Relaxed structures: ZnSe0.6875Te0.3125/Hg0.0625Zn0.9375Se0.9375Te0.0625 on ZnSe(001)

Each layer is strained to the substrate's lattice, and an alloy is one quasirandom cell.

Bulk Hg0.0625Zn0.9375Se0.9375Te0.0625, strained in its (001) plane (Hg0.0625Zn0.9375Se0.9375Te0.0625), relaxed in r2SCAN+rVV10:
{"group": "Pm", "cell": {"a": 7.986, "b": 7.986, "c": 11.551, "beta": 90.0}, "sites": [["Hg", "1a", 0.0007, 0, 0.0627], ["Se", "1a", 0.2651, 0, 0.9278], ["Se", "1a", 0.7355, 0, 0.9282], ["Se", "1a", 0.7499, 0, 0.4377], ["Se", "1b", 0.2501, 0.5, 0.9373], ["Se", "1b", 0.2514, 0.5, 0.4402], ["Se", "1b", 0.7485, 0.5, 0.4405], ["Se", "1b", 0.7496, 0.5, 0.9371], ["Se", "2c", 0.5016, 0.2537, 0.6871], ["Se", "2c", 0.5029, 0.2516, 0.1852], ["Se", "2c", 0.9973, 0.2671, 0.1946], ["Se", "2c", 0.9982, 0.2526, 0.6899], ["Te", "1a", 0.2496, 0, 0.4374], ["Zn", "1a", 0.5002, 0, 0.0627], ["Zn", "1a", 0.5107, 0, 0.5688], ["Zn", "1a", 0.989, 0, 0.5699], ["Zn", "1b", 0.5002, 0.5, 0.5624], ["Zn", "1b", 0.5015, 0.5, 0.0606], ["Zn", "1b", 0.9982, 0.5, 0.0591], ["Zn", "1b", 0.9996, 0.5, 0.5629], ["Zn", "2c", 0.2521, 0.2533, 0.8101], ["Zn", "2c", 0.2535, 0.2628, 0.3078], ["Zn", "2c", 0.7467, 0.2526, 0.3159], ["Zn", "2c", 0.7477, 0.2542, 0.8119]]}

A superlattice of the two layers (2 Hg, 40 Se, 8 Te and 46 Zn atoms), relaxed in r2SCAN:
96
Lattice="7.9861 0 0 0 7.9861 0 0 0 35.141" pbc="T T T"
Zn 3.915 7.974 0.714
Zn 0.084 7.887 0.787
Zn 3.997 4 0.875
Zn 0.008 4.078 0.911
Se 2.013 4.018 2.316
Se 5.983 4.017 2.323
Se 2.02 7.965 2.254
Te 5.972 7.965 2.284
Zn 1.997 1.975 3.679
Zn 2.026 6.017 3.736
Zn 5.989 2.075 3.795
Zn 5.962 5.914 3.852
Se 0.037 1.984 5.149
Se 3.957 1.987 5.162
Se 0.036 6.003 5.172
Se 3.956 5.999 5.242
Zn 0.094 3.987 6.536
Zn 0.011 0.008 6.614
Zn 3.902 3.961 6.588
Zn 3.984 0.033 6.654
Se 1.977 0.026 8.075
Se 6.012 0.038 8.062
Se 1.975 3.965 8.068
Te 6.012 3.973 8.084
Zn 1.989 5.977 9.441
Zn 1.911 2.009 9.543
Zn 5.998 6.103 9.547
Zn 6.086 1.905 9.655
Se 0.041 1.997 11.141
Te 3.962 1.978 11.128
Te 0.036 5.99 11.138
Te 3.96 5.991 11.12
Zn 0.101 0.089 12.661
Zn 0.015 3.905 12.703
Zn 4.012 3.982 12.755
Zn 3.86 7.975 12.759
Te 6 0.012 14.204
Se 2.009 3.969 14.156
Se 6.004 3.962 14.157
Se 1.959 0.016 14.255
Zn 1.996 5.949 15.608
Zn 2.025 2.03 15.654
Zn 5.96 2.092 15.729
Zn 5.998 5.874 15.675
Se 0.021 5.847 17.036
Se 0.018 2.145 17.05
Se 3.979 5.962 17.072
Se 3.973 2.015 17.154
Zn 3.983 7.948 18.51
Hg 7.977 0.005 18.566
Zn 0.02 4.001 18.623
Zn 3.97 4.024 18.566
Se 2.017 4.022 20.033
Se 5.967 4.021 19.997
Se 2.131 7.956 20.094
Se 5.841 7.957 20.088
Zn 2.099 2.011 21.418
Zn 5.878 2.019 21.407
Zn 2.017 5.974 21.524
Zn 5.966 5.966 21.508
Se 3.992 2.005 22.947
Te 7.979 1.992 22.905
Se 7.98 5.991 22.921
Se 3.995 5.984 22.956
Zn 3.991 0.001 24.372
Zn 3.99 3.994 24.359
Zn 7.98 4.074 24.432
Zn 7.98 7.903 24.442
Se 2.021 4.007 25.799
Se 5.956 4.006 25.801
Se 2.011 7.976 25.83
Se 5.968 7.977 25.831
Zn 2.022 2.016 27.223
Zn 5.962 2.014 27.222
Zn 2.028 5.975 27.237
Zn 5.956 5.976 27.235
Se 7.984 2.11 28.583
Se 7.983 5.887 28.587
Se 3.994 1.993 28.693
Se 3.994 5.996 28.686
Zn 4.006 4.01 30.104
Zn 7.978 3.997 30.127
Zn 3.992 7.973 30.114
Hg 0.003 0.012 30.165
Se 2.012 4.015 31.521
Se 5.977 4.015 31.556
Se 2.138 7.967 31.69
Se 5.85 7.968 31.689
Zn 5.874 2.032 32.994
Zn 2.111 2.054 32.968
Zn 2.019 5.934 33.055
Zn 5.966 5.958 33.078
Te 0.013 2.026 34.471
Se 3.979 2.047 34.525
Se 0.013 5.95 34.466
Se 3.979 5.934 34.513
